Relaxed structures from a DFT study of Ti(CH2)(CH3) adsorbed on Si-terminated TiSi(210) (axes b < c < a)

They can include metastable forms and reference structures, such as a clean host or a free molecule. Learned potentials proposed many of the starting structures, and made any amorphous part.

A slab (C2H5Si32Ti33), relaxed in rev-vdW-DF2 with the first 36 atoms held:
72
Lattice="10.9641 0 0 -4.5495 8.8918 0 0 0 25" pbc="T T F"
Si -0.157 1.901 6
Si 4.657 3.206 6
Si -2.432 6.347 6
Si 2.382 7.652 6
Ti 2.087 3.151 6.142
Ti 6.984 4.295 6.142
Ti -0.188 7.597 6.142
Ti 4.709 8.741 6.142
Ti 1.447 0.019 6.636
Ti 6.344 1.162 6.636
Ti -0.828 4.465 6.636
Ti 4.069 5.608 6.636
Si 3.774 1.107 6.778
Si 8.588 2.413 6.778
Si 1.499 5.553 6.778
Si 6.313 6.859 6.778
Si 8.401 0.67 8.426
Si 2.251 1.975 8.426
Si 6.126 5.116 8.426
Si -0.024 6.421 8.426
Ti -0.319 1.92 8.568
Ti 4.578 3.064 8.568
Ti -2.594 6.366 8.568
Ti 2.303 7.51 8.568
Ti 7.73 3.234 9.062
Ti 1.663 4.377 9.062
Ti 5.455 7.68 9.062
Ti -0.612 8.823 9.062
Si 6.182 1.181 9.204
Si -0.907 4.322 9.204
Si 3.907 5.627 9.204
Si -3.182 8.768 9.204
Si -0.155 0.744 10.852
Si 3.72 3.885 10.852
Si -2.43 5.19 10.852
Si 1.445 8.331 10.852
Ti 8.227 0.691 11.039
Ti 2.151 1.843 11.033
Ti 5.959 5.143 11.034
Ti -0.063 6.241 10.979
Ti 5.318 2.007 11.534
Ti -0.739 3.141 11.506
Ti 3.044 6.434 11.514
Ti -3.044 7.598 11.502
Si 7.622 3.132 11.615
Si 5.337 7.576 11.626
Si -0.769 8.843 11.581
Si 1.525 4.342 11.698
Si -1.019 7.078 13.128
Ti -0.196 0.587 13.366
Ti 3.636 3.876 13.363
Ti -2.467 5.027 13.381
Ti 1.262 8.311 13.385
Si 6.21 3.944 13.516
Si 3.891 8.347 13.522
Si 1.349 2.684 13.563
Ti 7.867 1.899 13.749
Ti 3.01 0.72 13.842
Ti 5.583 6.354 13.767
Ti 0.611 5.318 13.943
Si 5.252 1.844 14.179
Si -0.915 3.107 14.161
Si 2.997 6.24 14.173
Si -3.159 7.58 14.28
C 4.613 0.287 15.383
H 0.909 8.375 15.416
Ti -0.86 7.242 15.499
H 0.89 4.723 16.221
H 4.781 0.796 16.35
C 0.203 5.588 16.308
H -0.691 5.204 16.848
H 0.74 6.311 16.971

A slab (C2H5Si32Ti33), relaxed in rev-vdW-DF2 with the first 36 atoms held:
72
Lattice="10.9641 0 0 -4.5495 8.8918 0 0 0 25" pbc="T T F"
Si -0.157 1.901 6
Si 4.657 3.206 6
Si -2.432 6.347 6
Si 2.382 7.652 6
Ti 2.087 3.151 6.142
Ti 6.984 4.295 6.142
Ti -0.188 7.597 6.142
Ti 4.709 8.741 6.142
Ti 1.447 0.019 6.636
Ti 6.344 1.162 6.636
Ti -0.828 4.465 6.636
Ti 4.069 5.608 6.636
Si 3.774 1.107 6.778
Si 8.588 2.413 6.778
Si 1.499 5.553 6.778
Si 6.313 6.859 6.778
Si 8.401 0.67 8.426
Si 2.251 1.975 8.426
Si 6.126 5.116 8.426
Si -0.024 6.421 8.426
Ti -0.319 1.92 8.568
Ti 4.578 3.064 8.568
Ti -2.594 6.366 8.568
Ti 2.303 7.51 8.568
Ti 7.73 3.234 9.062
Ti 1.663 4.377 9.062
Ti 5.455 7.68 9.062
Ti -0.612 8.823 9.062
Si 6.182 1.181 9.204
Si -0.907 4.322 9.204
Si 3.907 5.627 9.204
Si -3.182 8.768 9.204
Si -0.155 0.744 10.852
Si 3.72 3.885 10.852
Si -2.43 5.19 10.852
Si 1.445 8.331 10.852
Ti 8.234 0.733 10.992
Ti 2.169 1.818 11.045
Ti 5.957 5.118 11.01
Ti -0.101 6.265 11.043
Ti 5.317 2.011 11.514
Ti -0.766 3.132 11.529
Ti 3.043 6.423 11.508
Ti -2.998 7.579 11.506
Si 7.606 3.148 11.64
Si 1.506 4.334 11.637
Si 5.388 7.543 11.598
Si -0.751 8.799 11.618
Si 3.801 8.348 13.165
Ti -0.301 0.617 13.412
Ti 3.583 3.942 13.366
Ti -2.489 5.101 13.358
Ti 1.288 8.394 13.384
Si 1.312 2.713 13.524
Si 6.171 3.958 13.529
Si -0.952 7.176 13.512
Ti 2.971 0.834 13.768
Ti 7.887 1.874 13.766
Ti 0.668 5.271 13.783
Ti 5.576 6.449 13.891
Si 5.253 1.873 14.21
Si -0.946 3.248 14.213
Si 2.946 6.354 14.233
Si -3.172 7.674 14.169
C 9.676 1.561 15.305
Ti 4.481 8.342 15.498
H 8.596 1.607 15.732
H 5.869 5.66 16.121
H -0.686 1.823 16.193
C 5.463 6.673 16.32
H 6.23 7.208 16.918
H 4.556 6.502 16.953

A slab (C2H5Si32Ti33), relaxed in rev-vdW-DF2 with the first 36 atoms held:
72
Lattice="10.9641 0 0 -4.5495 8.8918 0 0 0 25" pbc="T T F"
Si -0.157 1.901 6
Si 4.657 3.206 6
Si -2.432 6.347 6
Si 2.382 7.652 6
Ti 2.087 3.151 6.142
Ti 6.984 4.295 6.142
Ti -0.188 7.597 6.142
Ti 4.709 8.741 6.142
Ti 1.447 0.019 6.636
Ti 6.344 1.162 6.636
Ti -0.828 4.465 6.636
Ti 4.069 5.608 6.636
Si 3.774 1.107 6.778
Si 8.588 2.413 6.778
Si 1.499 5.553 6.778
Si 6.313 6.859 6.778
Si 8.401 0.67 8.426
Si 2.251 1.975 8.426
Si 6.126 5.116 8.426
Si -0.024 6.421 8.426
Ti -0.319 1.92 8.568
Ti 4.578 3.064 8.568
Ti -2.594 6.366 8.568
Ti 2.303 7.51 8.568
Ti 7.73 3.234 9.062
Ti 1.663 4.377 9.062
Ti 5.455 7.68 9.062
Ti -0.612 8.823 9.062
Si 6.182 1.181 9.204
Si -0.907 4.322 9.204
Si 3.907 5.627 9.204
Si -3.182 8.768 9.204
Si -0.155 0.744 10.852
Si 3.72 3.885 10.852
Si -2.43 5.19 10.852
Si 1.445 8.331 10.852
Ti 8.236 0.725 10.996
Ti 2.169 1.826 11.034
Ti 5.962 5.112 11.025
Ti -0.102 6.271 11.031
Ti 5.329 2.018 11.513
Ti -0.754 3.137 11.511
Ti 3.043 6.434 11.499
Ti -2.995 7.586 11.489
Si 1.51 4.344 11.618
Si 5.399 7.534 11.639
Si -0.751 8.81 11.61
Si 7.629 3.136 11.692
Si 3.832 8.38 13.2
Ti -0.253 0.632 13.376
Ti 3.569 3.947 13.359
Ti -2.465 5.098 13.357
Ti 1.291 8.405 13.368
Si 1.298 2.726 13.517
Si -0.952 7.187 13.489
Si 6.176 3.978 13.559
Ti 2.937 0.834 13.754
Ti 0.627 5.261 13.753
Ti 7.868 1.853 13.945
Ti 5.563 6.486 14.015
Si -3.154 7.653 14.149
Si 5.19 1.893 14.166
Si -0.931 3.204 14.185
Si 2.898 6.336 14.195
Ti 3.796 8.357 15.63
C 5.519 7.428 15.978
H 7.629 2.484 16.234
C 7.871 1.405 16.297
H 4.789 6.823 16.627
H 6.385 7.702 16.591
H 7.025 0.944 16.867
H 8.797 1.341 16.916

A slab (C2H5Si32Ti33, net moment 0.9 μB), relaxed in rev-vdW-DF2 with the first 36 atoms held:
72
Lattice="10.9641 0 0 -4.5495 8.8918 0 0 0 25" pbc="T T F"
Si -0.157 1.901 6
Si 4.657 3.206 6
Si -2.432 6.347 6
Si 2.382 7.652 6
Ti 2.087 3.151 6.142
Ti 6.984 4.295 6.142
Ti -0.188 7.597 6.142
Ti 4.709 8.741 6.142
Ti 1.447 0.019 6.636
Ti 6.344 1.162 6.636
Ti -0.828 4.465 6.636
Ti 4.069 5.608 6.636
Si 3.774 1.107 6.778
Si 8.588 2.413 6.778
Si 1.499 5.553 6.778
Si 6.313 6.859 6.778
Si 8.401 0.67 8.426
Si 2.251 1.975 8.426
Si 6.126 5.116 8.426
Si -0.024 6.421 8.426
Ti -0.319 1.92 8.568
Ti 4.578 3.064 8.568
Ti -2.594 6.366 8.568
Ti 2.303 7.51 8.568
Ti 7.73 3.234 9.062
Ti 1.663 4.377 9.062
Ti 5.455 7.68 9.062
Ti -0.612 8.823 9.062
Si 6.182 1.181 9.204
Si -0.907 4.322 9.204
Si 3.907 5.627 9.204
Si -3.182 8.768 9.204
Si -0.155 0.744 10.852
Si 3.72 3.885 10.852
Si -2.43 5.19 10.852
Si 1.445 8.331 10.852
Ti 8.236 0.666 11.028
Ti 2.171 1.827 11.05
Ti 5.953 5.162 11.008
Ti -0.106 6.269 11.037
Ti -0.747 3.135 11.53
Ti 3.045 6.447 11.513
Ti -3.028 7.599 11.51
Ti 5.334 1.987 11.551
Si 7.644 3.106 11.587
Si 1.511 4.345 11.629
Si -0.758 8.794 11.631
Si 5.352 7.573 11.688
Si 6.104 3.943 13.259
Ti -2.526 5.089 13.305
Ti 1.31 8.327 13.338
Ti -0.229 0.647 13.373
Ti 3.547 3.921 13.365
Si -0.971 7.177 13.506
Si 3.894 8.381 13.54
Si 1.278 2.728 13.554
Ti 2.912 0.814 13.781
Ti 7.794 1.95 13.836
Ti 0.652 5.271 13.779
Ti 5.622 6.297 13.943
Si -0.991 3.222 14.231
Si 2.931 6.291 14.191
Si -3.201 7.662 14.173
Si 5.192 1.808 14.285
Ti 7.242 4.344 15.471
C 6.565 2.233 15.67
H 6.975 1.333 16.169
H 5.35 6.763 16.151
C 5.918 5.819 16.314
H 5.963 2.749 16.451
H 5.232 5.17 16.894
H 6.757 6.137 16.979

A slab (C2H5Si32Ti33), relaxed in rev-vdW-DF2 with the first 36 atoms held:
72
Lattice="10.9641 0 0 -4.5495 8.8918 0 0 0 25" pbc="T T F"
Si -0.157 1.901 6
Si 4.657 3.206 6
Si -2.432 6.347 6
Si 2.382 7.652 6
Ti 2.087 3.151 6.142
Ti 6.984 4.295 6.142
Ti -0.188 7.597 6.142
Ti 4.709 8.741 6.142
Ti 1.447 0.019 6.636
Ti 6.344 1.162 6.636
Ti -0.828 4.465 6.636
Ti 4.069 5.608 6.636
Si 3.774 1.107 6.778
Si 8.588 2.413 6.778
Si 1.499 5.553 6.778
Si 6.313 6.859 6.778
Si 8.401 0.67 8.426
Si 2.251 1.975 8.426
Si 6.126 5.116 8.426
Si -0.024 6.421 8.426
Ti -0.319 1.92 8.568
Ti 4.578 3.064 8.568
Ti -2.594 6.366 8.568
Ti 2.303 7.51 8.568
Ti 7.73 3.234 9.062
Ti 1.663 4.377 9.062
Ti 5.455 7.68 9.062
Ti -0.612 8.823 9.062
Si 6.182 1.181 9.204
Si -0.907 4.322 9.204
Si 3.907 5.627 9.204
Si -3.182 8.768 9.204
Si -0.155 0.744 10.852
Si 3.72 3.885 10.852
Si -2.43 5.19 10.852
Si 1.445 8.331 10.852
Ti 8.229 0.67 11.032
Ti 2.173 1.814 11.043
Ti 5.96 5.178 10.966
Ti -0.104 6.261 11.056
Ti 5.305 1.966 11.498
Ti -0.733 3.136 11.494
Ti 3.053 6.436 11.516
Ti -3.035 7.592 11.498
Si 7.663 3.094 11.563
Si 1.52 4.342 11.619
Si 5.34 7.591 11.63
Si -0.768 8.771 11.631
Si 6.097 3.873 13.11
Ti -0.225 0.639 13.345
Ti 3.567 3.941 13.416
Ti 1.27 8.4 13.377
Si 1.303 2.719 13.516
Ti 8.356 5.023 13.52
Si -1.015 7.154 13.544
Si 3.886 8.41 13.504
Ti 0.609 5.241 13.746
Ti 5.536 6.272 13.742
Ti 2.918 0.801 13.769
Ti 7.792 1.95 13.764
Si -0.942 3.135 14.159
Si 2.873 6.342 14.164
Si -3.266 7.65 14.15
Si 5.221 1.901 14.289
C 4.218 5.465 15.385
Ti 6.048 4.215 15.466
H 3.816 4.412 15.596
H -2.063 5.221 16.04
C 7.886 4.811 16.152
H 4 6.004 16.327
H 7.98 3.86 16.738
H 7.304 5.556 16.762
